Relaxed surfaces of C8Si8N30Zr29 (P-3m1)

Miller indices refer to the conventional cell with roughly a = 3.2 Å, c = 99.5 Å. A slab's termination, or an adsorbate's site, needn't be the most stable one. Unless it was free, the lattice is the bulk crystal's, which may come from another functional.

A (0001) slab (8 C, 30 N, 8 Si and 29 Zr atoms), relaxed in r2SCAN with the first 67 atoms held:
75
Lattice="3.1915 0 0 -1.5958 2.7639 0 0 0 112.8744" pbc="T T F"
N 1.596 0.921 12.807
Zr 0 0 14.086
N 0 1.843 15.368
Zr 1.596 0.921 16.793
N 0 1.843 18.221
Zr 0 0 19.506
N 1.596 0.921 20.79
Zr 0 1.843 22.214
N 1.596 0.921 23.64
Zr 0 0 24.927
N 0 1.843 26.211
Zr 1.596 0.921 27.635
N 0 1.843 29.061
Zr 0 0 30.347
N 1.596 0.921 31.632
Zr 0 1.843 33.057
N 1.596 0.921 34.482
Zr 0 0 35.768
N 0 1.843 37.053
Zr 1.596 0.921 38.478
N 0 1.843 39.903
Zr 0 0 41.189
N 1.596 0.921 42.474
Zr 0 1.843 43.899
N 1.596 0.921 45.324
Zr 0 0 46.61
N 0 1.843 47.895
Zr 1.596 0.921 49.32
N 0 1.843 50.745
Zr 0 0 52.031
N 1.596 0.921 53.316
Zr 0 1.843 54.741
N 1.596 0.921 56.166
Zr 0 0 57.451
N 0 1.843 58.738
Zr 1.596 0.921 60.163
N 0 1.843 61.587
Zr 0 0 62.872
N 1.596 0.921 64.159
Zr 0 1.843 65.584
N 1.596 0.921 67.009
Zr 0 0 68.292
N 0 1.843 69.58
Zr 1.596 0.921 71.006
N 0 1.843 72.43
Zr 0 0 73.714
N 1.596 0.921 74.999
Zr 0 1.843 76.427
N 1.596 0.921 77.852
Zr 0 0 79.134
N 0 1.843 80.413
Zr 1.596 0.921 81.851
N 0 1.843 83.266
Zr 0 0 84.547
N 1.596 0.921 85.72
Si 1.596 0.921 87.466
C 0 1.843 88.066
Si 0 1.843 89.961
C 0 0 90.57
Si 0 0 92.46
C 1.596 0.921 93.067
Si 1.596 0.921 94.963
C 0 0 95.604
C 0 0 97.237
Si 0 1.843 97.877
C 0 1.843 99.773
Si 0 0 100.38
N 0 1.843 7.619
Zr 0 0 8.421
N 1.596 0.921 10.092
Zr 0 1.843 11.344
C 0 0 102.279
Si 1.596 0.921 102.876
C 1.596 0.921 104.801
Si 0 1.843 105.285
